Relaxed point defects in Cu2ZnSnS4 (Pmn21)

Each is one defect in a periodic cell, named by the atoms that it adds and removes. Nearby atoms may have rearranged, and its site needn't be the most stable one. Unless it was free, the lattice is the bulk crystal's, which may come from another functional.

Zn in place of one S atom (Cu16S31Sn8Zn9, charge -2), loosely relaxed in r2SCAN:
64
Lattice="7.6068 6.616 -6.3039 7.6068 -6.616 -6.3039 -7.6068 6.616 -6.3039" pbc="T T T"
S 5.793 7.663 -16.669
S 7.608 4.421 -16.516
Cu 5.732 5.528 -15.783
Sn 3.813 8.816 -15.756
S 1.923 5.597 -13.57
S 5.626 5.534 -13.498
S 7.609 2.113 -13.45
S 3.772 2.204 -13.35
S 11.447 2.204 -13.352
S 3.795 8.79 -13.288
Cu 1.854 1.121 -12.661
Cu 13.363 1.121 -12.658
Zn 3.714 4.436 -12.749
Cu 5.684 1.211 -12.586
Cu 9.535 1.212 -12.585
Sn 7.608 4.411 -12.63
Cu 1.894 7.684 -12.643
Cu 5.605 7.653 -12.548
Sn -0.003 4.413 -12.421
S 7.609 -2.198 -10.381
S 1.82 1.046 -10.367
S 3.787 4.477 -10.385
S -1.82 7.626 -10.35
S 3.787 -2.094 -10.26
S 11.428 -2.096 -10.259
S 5.769 1.034 -10.325
S 9.447 1.036 -10.323
S 1.823 7.624 -10.349
S 5.75 7.634 -10.285
S 7.608 4.453 -10.173
Zn 0.002 4.548 -9.596
Cu 5.77 -1.157 -9.542
Cu 9.445 -1.154 -9.54
Cu 1.877 -1.086 -9.479
Sn 3.8 2.2 -9.452
Zn 7.607 2.204 -9.486
Cu 5.657 5.473 -9.484
Zn 0.002 8.832 -9.484
Sn 3.802 8.838 -9.48
Cu -2.264 5.692 -9.302
Cu 2.264 5.689 -9.301
Zn 0.005 1.968 -9.23
S 5.684 -1.018 -7.269
S 7.609 -4.476 -7.22
S 1.982 -1.082 -7.194
S 7.608 2.09 -7.15
S -5.622 5.595 -7.194
S 5.624 5.596 -7.192
S -2.213 5.725 -7.09
S 2.216 5.726 -7.089
S 0.002 1.754 -6.977
S 3.815 2.175 -6.985
Sn 0.002 4.356 -6.71
Zn 3.895 -2.18 -6.448
Sn 7.608 4.419 -6.389
Cu 5.713 1.068 -6.339
Zn -3.859 4.392 -6.282
Zn 3.861 4.393 -6.281
Cu 2.005 1.037 -6.244
S 3.824 -2.14 -4.084
S 1.86 1.018 -3.981
Cu 1.954 -1.143 -3.183
Sn 3.808 2.221 -3.174
Zn 0.001 2.303 -3.21

Zn in place of one S atom (Cu16S31Sn8Zn9, charge -4), relaxed in r2SCAN:
64
Lattice="7.6068 6.616 -6.3039 7.6068 -6.616 -6.3039 -7.6068 6.616 -6.3039" pbc="T T T"
S 6.071 7.663 -16.665
S 7.522 4.27 -16.498
Cu 5.699 5.548 -15.788
S 7.573 2.144 -13.505
S 1.916 5.615 -13.542
S 5.627 5.591 -13.489
S 3.706 2.216 -13.306
S 11.403 2.182 -13.333
S 3.825 8.846 -13.31
Zn 3.709 4.417 -12.672
Cu 1.81 1.166 -12.602
Cu 5.635 1.239 -12.617
Cu 9.464 1.17 -12.628
Cu 13.344 1.156 -12.611
Sn 7.575 4.422 -12.627
Cu 1.957 7.71 -12.628
Cu 5.679 7.719 -12.596
Sn -0.036 4.367 -12.52
S -1.095 6.948 -10.487
S 1.456 1 -10.368
S 5.956 1.03 -10.377
S 9.242 1.052 -10.38
S 7.548 -2.211 -10.293
S 3.696 -2.027 -10.281
S 3.823 4.416 -10.329
S 2.046 7.623 -10.321
S 5.793 7.64 -10.315
S 11.321 -1.925 -10.234
S 7.586 4.528 -10.173
Zn -0.036 4.872 -9.904
Cu 5.679 -1.102 -9.579
Sn 11.446 1.955 -9.554
Sn -3.517 8.808 -9.593
Cu 1.731 -1.092 -9.468
Cu 9.357 -1.069 -9.493
Sn 3.744 1.95 -9.488
Zn 7.588 2.319 -9.454
Cu 5.63 5.491 -9.453
Zn 0.086 8.656 -9.529
Sn 3.913 8.912 -9.475
Zn 0.013 2.534 -9.346
Cu -2.369 5.574 -9.252
Cu 2.296 5.61 -9.288
S 7.574 -4.486 -7.291
S 5.606 -1.083 -7.327
S 1.925 -1.023 -7.186
S -5.698 5.608 -7.16
S 5.627 5.596 -7.158
S 7.644 2.121 -7.131
S 1.975 5.608 -7.083
S 0.041 2.027 -7.037
S -2.048 5.654 -7.048
S 3.932 2.192 -6.855
Zn 3.824 -2.171 -6.359
Sn -0.038 4.366 -6.428
Cu 5.785 0.957 -6.289
Cu 2.01 1.109 -6.26
Zn -3.879 4.403 -6.309
Sn 7.576 4.4 -6.326
Zn 3.818 4.396 -6.192
S 3.728 -2.221 -4.028
S 1.887 1.043 -3.984
Zn 0.078 2.205 -3.258
Cu 1.943 -1.086 -3.154

Zn in place of one S atom (Cu16S31Sn8Zn9, charge -1, atomic moments summing to 0.7 μB), loosely relaxed in r2SCAN:
64
Lattice="7.6068 6.616 -6.3039 7.6068 -6.616 -6.3039 -7.6068 6.616 -6.3039" pbc="T T T"
S 5.779 7.667 -16.658
S 7.608 4.428 -16.515
Cu 5.724 5.525 -15.781
S 1.931 5.589 -13.576
S 7.609 2.116 -13.454
S 5.636 5.544 -13.494
S 3.781 2.194 -13.346
S 11.437 2.194 -13.346
S 3.797 8.792 -13.326
Cu 1.854 1.128 -12.656
Cu 13.363 1.128 -12.654
Zn 3.726 4.434 -12.737
Cu 5.69 1.199 -12.582
Cu 9.527 1.2 -12.581
Sn 7.608 4.407 -12.633
Cu 1.902 7.679 -12.649
Cu 5.61 7.659 -12.554
Sn 0 4.437 -12.415
S 7.608 -2.191 -10.398
S 1.834 1.051 -10.356
S 3.789 4.474 -10.363
S -1.832 7.633 -10.356
S 1.835 7.633 -10.355
S 3.784 -2.111 -10.275
S 11.431 -2.111 -10.273
S 5.757 1.038 -10.317
S 9.46 1.038 -10.315
S 5.745 7.637 -10.289
S 7.608 4.453 -10.189
Zn 0.001 4.535 -9.628
Cu 5.763 -1.158 -9.549
Cu 9.45 -1.157 -9.547
Cu 1.884 -1.089 -9.477
Sn 3.801 2.205 -9.462
Zn 7.608 2.21 -9.487
Sn 11.419 2.204 -9.462
Cu 5.667 5.479 -9.472
Zn 0.001 8.828 -9.49
Sn 3.805 8.836 -9.472
Cu -2.257 5.695 -9.301
Cu 2.258 5.694 -9.301
Zn 0.005 1.973 -9.245
S 5.677 -1.025 -7.274
S 7.608 -4.452 -7.21
S 1.973 -1.072 -7.19
S -5.652 5.591 -7.181
S 5.655 5.591 -7.18
S 7.608 2.098 -7.147
S -2.143 5.694 -7.08
S 2.146 5.696 -7.08
S 0.002 1.811 -6.978
S 3.812 2.177 -7.022
Sn 0.002 4.341 -6.669
Zn 3.884 -2.183 -6.434
Sn 7.608 4.399 -6.363
Cu 5.706 1.063 -6.345
Zn -3.857 4.392 -6.298
Zn 3.859 4.393 -6.297
Cu 2.001 1.044 -6.249
S 3.82 -2.143 -4.06
S 1.866 1.021 -3.984
Cu 1.942 -1.138 -3.17
Sn 3.806 2.22 -3.167
Zn 0.002 2.299 -3.21

Zn in place of one Sn atom (Cu16S32Sn7Zn9, charge -2), relaxed in r2SCAN:
64
Lattice="7.6068 6.616 -6.3039 7.6068 -6.616 -6.3039 -7.6068 6.616 -6.3039" pbc="T T T"
S 5.762 7.662 -16.618
S 7.606 4.437 -16.494
Cu 5.707 5.515 -15.748
S 1.949 5.58 -13.479
S 5.652 5.602 -13.46
S 7.603 2.102 -13.433
S 3.81 2.179 -13.342
S 11.399 2.179 -13.343
S 3.797 8.793 -13.336
Cu 5.691 1.046 -12.609
Cu 9.504 1.049 -12.617
Cu 1.903 1.113 -12.603
Cu 13.304 1.114 -12.603
Zn 3.802 4.408 -12.641
Sn 7.606 4.395 -12.645
Cu 1.907 7.72 -12.603
Cu 5.739 7.774 -12.61
S 7.607 -2.165 -10.288
S 3.796 -2.108 -10.292
S 11.417 -2.108 -10.291
S 1.844 1.046 -10.314
S 5.747 1.02 -10.315
S 9.464 1.02 -10.318
S 3.798 4.51 -10.297
S -1.852 7.643 -10.315
S 1.851 7.642 -10.316
S 5.758 7.645 -10.317
S -0.001 4.435 -10.192
S 7.606 4.435 -10.198
Cu 5.746 -1.143 -9.477
Cu 9.467 -1.142 -9.478
Sn 3.805 2.225 -9.464
Zn 7.606 2.196 -9.499
Sn 11.407 2.224 -9.465
Zn 0.001 8.816 -9.475
Sn 3.812 8.84 -9.481
Cu 1.899 -1.101 -9.445
Zn 0 2.219 -9.354
Cu -1.895 5.498 -9.408
Cu 1.89 5.499 -9.407
Cu 5.708 5.508 -9.441
S 7.605 -4.513 -7.169
S 1.953 -1.015 -7.157
S 5.657 -1.036 -7.174
S -5.645 5.574 -7.153
S 5.644 5.574 -7.153
S 7.606 2.111 -7.144
S 0 2.205 -7.093
S -1.885 5.548 -7.144
S 1.883 5.547 -7.143
S 3.808 2.179 -7.032
Zn -3.693 4.439 -6.359
Zn 3.693 4.442 -6.358
Zn 3.805 -2.208 -6.337
Sn 7.607 -2.239 -6.315
Cu 5.696 1.104 -6.298
Cu 1.867 1.157 -6.306
Zn -0.001 4.409 -6.332
Sn 7.607 4.4 -6.328
S 3.807 -2.107 -3.993
S 1.847 1.029 -4.013
Sn 3.793 2.224 -3.178
Zn 0 2.321 -3.239
Cu 1.896 -1.108 -3.137

Zn in place of one Sn atom (Cu16S32Sn7Zn9, charge -1, atomic moments summing to 0.9 μB), relaxed in r2SCAN:
64
Lattice="7.6068 6.616 -6.3039 7.6068 -6.616 -6.3039 -7.6068 6.616 -6.3039" pbc="T T T"
S 5.762 7.662 -16.617
S 7.607 4.438 -16.489
Cu 5.703 5.512 -15.756
S 1.947 5.581 -13.476
S 5.655 5.6 -13.465
S 7.604 2.103 -13.431
S 3.808 2.178 -13.336
S 11.401 2.179 -13.337
S 3.807 8.795 -13.334
Cu 5.692 1.048 -12.618
Cu 9.505 1.049 -12.625
Cu 1.901 1.113 -12.603
Cu 13.306 1.113 -12.603
Zn 3.803 4.407 -12.639
Sn 7.606 4.393 -12.635
Cu 1.912 7.725 -12.607
Cu 5.744 7.773 -12.612
S 7.606 -2.166 -10.287
S 3.806 -2.107 -10.29
S 11.407 -2.106 -10.289
S 1.843 1.046 -10.313
S 5.746 1.022 -10.319
S 9.465 1.023 -10.322
S 3.795 4.512 -10.292
S -1.852 7.641 -10.317
S 1.852 7.641 -10.317
S 5.756 7.647 -10.314
S -0.001 4.438 -10.193
S 7.606 4.434 -10.19
Cu 1.904 -1.105 -9.452
Cu 5.751 -1.143 -9.477
Cu 9.462 -1.141 -9.479
Sn 3.803 2.223 -9.472
Zn 7.607 2.195 -9.497
Sn 11.409 2.222 -9.472
Zn 0 8.815 -9.475
Sn 3.807 8.837 -9.476
Zn 0 2.219 -9.362
Cu -1.892 5.495 -9.408
Cu 1.888 5.496 -9.407
Cu 5.707 5.506 -9.444
S 7.605 -4.516 -7.165
S 1.95 -1.017 -7.162
S 5.659 -1.035 -7.171
S -5.644 5.576 -7.155
S 5.643 5.576 -7.155
S 7.606 2.109 -7.139
S 0 2.206 -7.092
S -1.883 5.548 -7.144
S 1.881 5.547 -7.144
S 3.798 2.181 -7.029
Zn -3.697 4.443 -6.359
Zn 3.697 4.445 -6.358
Zn 3.804 -2.208 -6.335
Sn 7.607 -2.244 -6.318
Cu 5.692 1.109 -6.302
Cu 1.862 1.157 -6.307
Zn -0.001 4.411 -6.332
Sn 7.607 4.405 -6.328
S 3.81 -2.104 -3.988
S 1.849 1.03 -4.01
Sn 3.798 2.22 -3.172
Zn 0 2.316 -3.234
Cu 1.897 -1.11 -3.14

Sn in place of one S atom (Cu16S31Sn9Zn8, charge -2), loosely relaxed in r2SCAN:
64
Lattice="7.6068 6.616 -6.3039 7.6068 -6.616 -6.3039 -7.6068 6.616 -6.3039" pbc="T T T"
S 5.877 7.728 -16.596
S 7.561 4.362 -16.439
Sn 3.885 8.872 -15.783
Cu 5.697 5.56 -15.749
S 7.887 1.15 -13.679
S 1.76 5.445 -13.459
S 5.524 5.671 -13.497
S 3.708 8.755 -13.37
S 3.914 2.151 -13.349
S 11.567 2.328 -13.307
Zn 3.728 4.45 -12.799
Cu 1.792 7.608 -12.814
Cu 5.792 1.02 -12.662
Sn 7.407 4.108 -12.685
Cu 1.975 1.162 -12.575
Cu 13.413 1.153 -12.574
Sn -0.002 11.005 -12.592
Cu 5.558 7.719 -12.533
Cu 9.687 1.572 -12.432
S 1.982 7.8 -10.528
S 5.834 1.078 -10.379
S 4.042 4.439 -10.424
S 3.718 -2.062 -10.272
S 11.367 -2.065 -10.299
S 1.857 1.053 -10.291
S 9.496 1.058 -10.272
S -1.846 7.619 -10.345
S 5.755 7.632 -10.288
S 7.483 -2.236 -10.11
S 7.695 4.525 -10.141
Cu 2.226 5.639 -10.098
S 0.324 4.616 -9.55
Cu 9.398 -1.154 -9.454
Cu 5.62 -1.039 -9.516
Sn 3.852 2.203 -9.509
Zn 7.621 2.343 -9.482
Zn 0.073 8.693 -9.508
Sn -3.761 8.854 -9.475
Sn 3.882 8.913 -9.453
Cu 1.813 -1.095 -9.377
Cu -1.811 5.482 -9.362
Cu 5.808 5.529 -9.384
Zn 0.094 2.294 -9.285
Sn 1.828 5.768 -7.535
S 5.493 -0.897 -7.28
S 7.69 -4.604 -7.211
S 1.791 -1.027 -7.113
S 7.52 2.12 -7.148
S 3.707 2.25 -7.058
S -2.18 5.449 -7.081
S -5.687 5.604 -7.119
S 5.67 5.615 -7.122
S -0.102 2.016 -6.989
Zn 3.715 -1.993 -6.357
Cu 1.872 1.087 -6.269
Cu 5.593 1.144 -6.306
Zn -3.966 4.311 -6.276
Zn 3.901 4.413 -6.304
Sn -0.147 4.34 -6.243
Sn 7.284 -2.339 -6.073
S 3.9 -2.07 -3.978
S 1.922 1.028 -4.003
Zn 0.039 2.164 -3.161
Cu 1.993 -1.098 -3.104

Sn in place of one Cu atom (Cu15S32Sn9Zn8, charge +3), relaxed in r2SCAN:
64
Lattice="7.6068 6.616 -6.3039 7.6068 -6.616 -6.3039 -7.6068 6.616 -6.3039" pbc="T T T"
S 5.742 7.631 -16.612
S 7.595 4.433 -16.47
Cu 5.712 5.498 -15.738
S 1.955 5.592 -13.495
S 5.668 5.592 -13.468
S 7.611 2.113 -13.43
S 3.934 2.243 -13.392
S 3.796 8.765 -13.353
S 11.409 2.183 -13.339
Sn 1.897 1.098 -12.638
Cu 5.751 1.087 -12.586
Cu 9.518 1.123 -12.591
Cu 13.246 1.075 -12.581
Sn 7.614 4.395 -12.621
Sn -0.015 4.55 -12.561
Zn 3.814 4.556 -12.573
Cu 1.909 7.717 -12.598
Cu 5.701 7.725 -12.605
S 3.816 -2.116 -10.285
S 11.412 -2.077 -10.284
S 5.778 1.007 -10.314
S 9.46 1.017 -10.322
S 3.776 4.545 -10.262
S -1.819 7.62 -10.317
S 5.735 7.629 -10.325
S 1.849 7.651 -10.322
S 7.61 -2.166 -10.193
S 1.862 1.021 -10.18
S 7.595 4.436 -10.188
S 0.012 4.461 -10.146
Cu 9.501 -1.108 -9.466
Zn 7.639 2.213 -9.508
Sn 11.391 2.218 -9.484
Cu 5.709 5.503 -9.455
Zn 0.022 8.816 -9.456
Sn 3.793 8.827 -9.469
Cu 1.899 -1.181 -9.427
Cu 5.718 -1.124 -9.447
Zn -0.138 2.268 -9.427
Sn 3.951 2.299 -9.42
Cu -1.901 5.493 -9.435
Cu 1.885 5.544 -9.42
S 7.469 -4.452 -7.185
S 1.953 -1.029 -7.166
S 5.632 -1.02 -7.179
S 7.616 2.068 -7.159
S -5.665 5.435 -7.219
S -1.945 5.582 -7.163
S 1.951 5.616 -7.157
S 5.634 5.584 -7.181
S -0.002 2.114 -7.123
S 3.799 2.188 -7.014
Zn 3.792 -2.216 -6.327
Cu 1.9 1.103 -6.309
Cu 5.697 1.109 -6.292
Zn -3.661 4.306 -6.282
Sn 7.453 4.285 -6.267
Sn 0.023 4.409 -6.326
Zn 3.767 4.438 -6.324
S 3.817 -2.114 -3.987
S 1.846 1.006 -4.016
Zn -0.025 2.218 -3.344
Sn 3.826 2.227 -3.343
Cu 1.905 -1.13 -3.201

Sn in place of one Cu atom (Cu15S32Sn9Zn8, charge +1), loosely relaxed in r2SCAN:
64
Lattice="7.6068 6.616 -6.3039 7.6068 -6.616 -6.3039 -7.6068 6.616 -6.3039" pbc="T T T"
S 5.787 7.664 -16.608
S 7.628 4.446 -16.5
Cu 5.744 5.521 -15.764
Sn 3.817 8.844 -15.768
S 1.952 5.585 -13.476
S 5.689 5.592 -13.487
S 7.61 2.081 -13.44
S 3.961 2.304 -13.388
S 11.367 2.162 -13.336
S 3.864 8.655 -13.34
Sn 1.757 0.92 -12.751
Cu 5.714 1.083 -12.576
Cu 9.498 1.12 -12.573
Cu 13.246 1.083 -12.565
Sn 7.602 4.362 -12.641
Zn 3.826 4.51 -12.596
Cu 1.906 7.723 -12.611
Cu 5.765 7.691 -12.59
S 3.825 -2.121 -10.285
S 11.426 -2.045 -10.292
S 5.743 1.041 -10.309
S 9.47 1.046 -10.305
S 3.791 4.555 -10.267
S 5.758 7.632 -10.321
S -1.832 7.653 -10.287
S 1.857 7.67 -10.331
S 7.616 -2.106 -10.211
S 7.572 4.421 -10.218
S 0.005 4.484 -10.175
S 1.887 1.078 -10.052
Zn 7.614 2.204 -9.486
Zn 0.027 8.839 -9.463
Sn 3.813 8.823 -9.459
Cu 1.92 -1.147 -9.425
Cu 5.712 -1.089 -9.444
Cu 9.515 -1.088 -9.447
Zn -0.041 2.279 -9.423
Sn 3.882 2.304 -9.388
Cu -1.897 5.515 -9.425
Cu 5.715 5.508 -9.433
Cu 1.886 5.552 -9.442
S -5.608 4.963 -7.388
S 7.255 -4.237 -7.276
S 5.573 -0.955 -7.176
S -1.976 5.577 -7.15
S 1.959 5.628 -7.173
S 5.713 5.591 -7.157
S 1.944 -1.04 -7.138
S 7.553 1.965 -7.149
S 0.014 2.145 -7.094
S 3.782 2.251 -6.961
Zn 3.8 -2.234 -6.348
Sn 7.54 -2.052 -6.299
Cu 1.905 1.099 -6.268
Zn -3.68 4.228 -6.285
Sn 7.552 4.218 -6.312
Sn 0.02 4.44 -6.329
Zn 3.81 4.489 -6.326
Cu 5.625 1.141 -6.241
S 3.856 -2.118 -4.02
S 1.852 1.042 -3.945
Cu 1.904 -1.162 -3.303
Zn -0.038 2.287 -3.295
Sn 3.841 2.28 -3.233

Sn in place of one Cu atom (Cu15S32Sn9Zn8, charge +2, atomic moments summing to 0.7 μB), loosely relaxed in r2SCAN:
64
Lattice="7.6068 6.616 -6.3039 7.6068 -6.616 -6.3039 -7.6068 6.616 -6.3039" pbc="T T T"
S 5.774 7.644 -16.61
S 7.605 4.436 -16.484
Cu 5.72 5.505 -15.753
S 1.952 5.582 -13.483
S 5.684 5.616 -13.479
S 7.629 2.1 -13.44
S 4.016 2.303 -13.426
S 11.39 2.173 -13.337
S 3.813 8.729 -13.35
Sn 1.89 1.074 -12.659
Cu 5.755 1.084 -12.584
Cu 9.515 1.114 -12.583
Cu 13.246 1.072 -12.573
Sn 7.601 4.38 -12.627
Zn 3.834 4.529 -12.601
Cu 1.906 7.713 -12.604
Cu 5.718 7.728 -12.596
S 3.817 -2.118 -10.289
S 11.412 -2.059 -10.298
S 5.751 1.018 -10.315
S 9.46 1.027 -10.315
S 3.779 4.536 -10.277
S -1.819 7.627 -10.319
S 5.745 7.63 -10.323
S 1.851 7.652 -10.329
S 7.611 -2.144 -10.199
S 7.576 4.423 -10.197
S 0.004 4.464 -10.17
S 1.862 1.033 -10.067
Cu 9.504 -1.102 -9.455
Zn 7.616 2.201 -9.5
Sn 11.408 2.215 -9.481
Cu 5.702 5.502 -9.45
Zn 0.02 8.82 -9.466
Sn 3.799 8.823 -9.466
Cu 1.904 -1.181 -9.416
Cu 5.713 -1.114 -9.446
Zn -0.084 2.273 -9.414
Sn 3.906 2.293 -9.401
Cu -1.9 5.501 -9.435
Cu 1.882 5.537 -9.442
S -5.662 5.285 -7.272
S 7.375 -4.379 -7.228
S 5.607 -0.996 -7.177
S 7.595 2.03 -7.158
S -1.97 5.583 -7.159
S 1.947 5.618 -7.173
S 5.666 5.584 -7.175
S 1.946 -1.034 -7.142
S 0.004 2.132 -7.098
S 3.793 2.218 -6.986
Zn 3.793 -2.224 -6.335
Sn 7.566 -2.085 -6.288
Cu 1.904 1.106 -6.28
Cu 5.673 1.123 -6.286
Zn -3.699 4.288 -6.293
Sn 7.495 4.26 -6.288
Sn 0.014 4.429 -6.324
Zn 3.78 4.462 -6.33
S 3.831 -2.116 -4
S 1.856 1.021 -3.972
Zn -0.03 2.243 -3.307
Sn 3.849 2.256 -3.3
Cu 1.897 -1.156 -3.232

Sn in place of one Zn atom (Cu16S32Sn9Zn7, charge +2), loosely relaxed in r2SCAN:
64
Lattice="7.6068 6.616 -6.3039 7.6068 -6.616 -6.3039 -7.6068 6.616 -6.3039" pbc="T T T"
S 5.687 7.582 -16.657
S 7.608 4.433 -16.507
Cu 5.702 5.442 -15.75
S 1.974 5.616 -13.469
S 5.663 5.577 -13.472
S 7.61 2.102 -13.448
S 3.806 2.181 -13.337
S 11.413 2.183 -13.337
S 3.816 8.795 -13.331
Cu 1.907 1.099 -12.633
Cu 5.701 1.116 -12.612
Cu 9.519 1.116 -12.611
Cu 13.313 1.097 -12.635
Zn 3.809 4.403 -12.644
Sn 7.609 4.375 -12.621
Cu 1.913 7.748 -12.593
Cu 5.678 7.697 -12.572
S 1.925 0.965 -10.354
S 3.817 -2.11 -10.294
S 11.4 -2.109 -10.294
S 5.773 1.01 -10.334
S 9.445 1.011 -10.334
S 3.799 4.517 -10.297
S 5.758 7.639 -10.304
S -1.851 7.654 -10.317
S 1.855 7.652 -10.316
S 7.608 -2.174 -10.153
S 7.609 4.434 -10.189
S 0 4.543 -10.222
Sn 0.003 2.213 -9.477
Zn 7.607 2.21 -9.487
Cu 5.714 5.499 -9.452
Zn 0.002 8.826 -9.481
Sn 3.806 8.838 -9.469
Cu 1.907 -1.168 -9.446
Cu 5.709 -1.111 -9.437
Cu 9.506 -1.11 -9.437
Sn 3.908 2.262 -9.448
Sn 11.315 2.261 -9.446
Cu -1.922 5.529 -9.445
Cu 1.919 5.525 -9.447
S 1.948 -1.038 -7.17
S 5.637 -1.001 -7.165
S -5.652 5.58 -7.168
S -1.953 5.59 -7.168
S 1.957 5.59 -7.168
S 5.656 5.579 -7.168
S 7.609 -4.506 -7.124
S 7.609 2.1 -7.146
S 0.003 2.094 -7.029
S 3.796 2.179 -7.028
Sn 7.61 -2.189 -6.436
Zn 3.801 -2.211 -6.339
Cu 1.934 1.08 -6.266
Cu 5.698 1.131 -6.289
Zn -3.807 4.41 -6.328
Zn 3.81 4.41 -6.328
Sn 7.61 4.379 -6.337
Sn 0.002 4.49 -6.264
S 3.81 -2.1 -3.992
S 1.853 1.024 -3.998
Zn 0.001 2.198 -3.18
Sn 3.806 2.223 -3.164
Cu 1.895 -1.116 -3.147

Zn in place of one Cu atom (Cu39S80Sn20Zn21, charge +1), relaxed in r2SCAN:
160
Lattice="-15.2135 0 0 -7.6068 -6.616 12.6078 -7.6068 13.2321 6.3039" pbc="T T T"
S -17.07 1.026 2.301
S -13.355 1.04 2.326
S -9.446 1.019 2.296
S -5.752 1.023 2.286
S -11.421 4.534 2.324
S -3.805 4.516 2.323
S -7.611 4.438 2.423
S -15.216 4.453 2.438
Zn -15.257 2.233 3.146
Zn -7.586 2.211 3.128
Sn -3.813 2.229 3.136
Sn -11.358 2.254 3.141
Cu -17.112 -1.116 3.172
Cu -13.319 -1.138 3.163
Cu -9.498 -1.12 3.171
Cu -5.709 -1.114 3.163
Cu -17.119 5.508 3.173
Cu -13.326 5.521 3.179
Cu -9.502 5.507 3.164
Cu -5.716 5.501 3.163
S -13.262 -1.03 5.442
S -5.657 -1.022 5.446
S -9.558 5.587 5.448
S -5.655 5.583 5.445
S -17.167 -1.024 5.451
S -9.562 -1.026 5.451
S -15.213 2.106 5.472
S -7.611 2.103 5.469
S -17.167 5.589 5.454
S -13.261 5.593 5.457
S -15.216 8.718 5.47
S -7.595 8.713 5.463
S -19.016 2.181 5.574
S -11.419 2.18 5.57
S -19.023 8.785 5.569
S -11.407 8.793 5.573
Zn -19.022 -2.207 6.268
Sn -15.217 -2.224 6.282
Zn -11.411 -2.213 6.282
Sn -7.607 -2.223 6.276
Cu -17.123 1.116 6.313
Cu -13.31 1.11 6.31
Cu -9.52 1.117 6.313
Cu -5.701 1.12 6.307
Zn -19.018 4.408 6.287
Sn -15.214 4.397 6.292
Zn -11.41 4.416 6.292
Sn -7.605 4.39 6.287
Cu -20.912 7.717 6.318
Cu -17.122 7.729 6.317
Cu -13.306 7.737 6.317
Cu -9.51 7.728 6.311
Zn -18.975 10.989 6.292
Sn -15.203 11.003 6.286
Zn -11.429 11.017 6.284
Sn -7.659 10.98 6.303
S -19.016 -2.094 8.626
S -11.412 -2.1 8.626
S -20.969 1.033 8.591
S -17.068 1.03 8.595
S -13.361 1.028 8.593
S -9.461 1.029 8.595
S -19.02 4.518 8.629
S -11.413 4.514 8.631
S -20.97 7.643 8.601
S -17.065 7.644 8.599
S -13.362 7.644 8.6
S -9.457 7.643 8.597
S -19.012 11.125 8.625
S -11.409 11.129 8.626
S -15.212 -2.173 8.722
S -7.605 -2.177 8.723
S -15.215 4.439 8.73
S -7.608 4.441 8.726
S -22.825 11.051 8.736
S -15.211 11.057 8.727
Sn -19.017 -4.393 9.379
Zn -15.203 -4.397 9.425
Sn -11.416 -4.39 9.431
Zn -7.616 -4.405 9.384
Sn -19.018 2.23 9.436
Zn -15.214 2.207 9.427
Sn -11.411 2.224 9.439
Zn -7.609 2.212 9.423
Zn -22.821 8.812 9.444
Sn -19.016 8.832 9.443
Zn -15.212 8.828 9.429
Sn -11.41 8.839 9.435
Cu -20.926 -1.104 9.452
Cu -17.106 -1.108 9.461
Cu -13.319 -1.11 9.464
Cu -9.503 -1.112 9.458
Cu -20.928 5.503 9.469
Cu -17.111 5.502 9.467
Cu -13.321 5.504 9.468
Cu -9.503 5.502 9.467
S -20.863 -1.013 11.738
S -17.158 -1.026 11.746
S -13.259 -1.026 11.747
S -9.562 -1.033 11.742
S -15.219 -4.511 11.771
S -7.644 -4.489 11.766
S -22.822 2.104 11.769
S -15.211 2.101 11.773
S -24.77 5.588 11.751
S -20.866 5.589 11.751
S -17.162 5.589 11.75
S -13.258 5.585 11.751
S -22.824 8.717 11.785
S -15.221 8.72 11.776
S -18.982 -4.416 11.86
S -11.408 -4.438 11.875
S -19.011 2.184 11.876
S -11.408 2.176 11.879
S -19.021 8.792 11.883
S -11.413 8.795 11.879
Zn -20.919 -5.504 12.588
Cu -17.105 -5.523 12.627
Cu -13.309 -5.498 12.61
Cu -9.535 -5.525 12.628
Sn -22.816 -2.169 12.611
Zn -19.008 -2.159 12.593
Sn -15.206 -2.224 12.591
Zn -11.419 -2.214 12.59
Cu -20.909 1.13 12.612
Cu -17.119 1.117 12.615
Cu -13.305 1.114 12.614
Cu -9.513 1.111 12.614
Sn -22.816 4.391 12.586
Zn -19.013 4.414 12.584
Sn -15.211 4.39 12.581
Zn -11.403 4.407 12.581
Cu -24.734 7.725 12.617
Cu -20.916 7.727 12.618
Cu -17.127 7.727 12.613
Cu -13.313 7.727 12.602
S -24.672 1.026 14.899
S -20.972 1.034 14.898
S -17.067 1.028 14.899
S -13.364 1.022 14.898
S -26.622 4.51 14.929
S -19.022 4.515 14.929
S -24.665 7.637 14.905
S -20.971 7.641 14.901
S -17.07 7.64 14.901
S -13.371 7.636 14.894
S -22.82 4.442 15.027
S -15.22 4.438 15.025
Sn -26.626 2.218 15.733
Zn -22.824 2.216 15.731
Sn -19.018 2.227 15.738
Zn -15.213 2.209 15.718
Cu -13.321 5.501 15.741
Cu -24.716 5.497 15.768
Cu -20.927 5.503 15.77
Cu -17.115 5.5 15.762
S -28.482 5.542 18.041
S -17.178 5.586 18.045
S -24.769 5.579 18.052
S -20.87 5.594 18.052
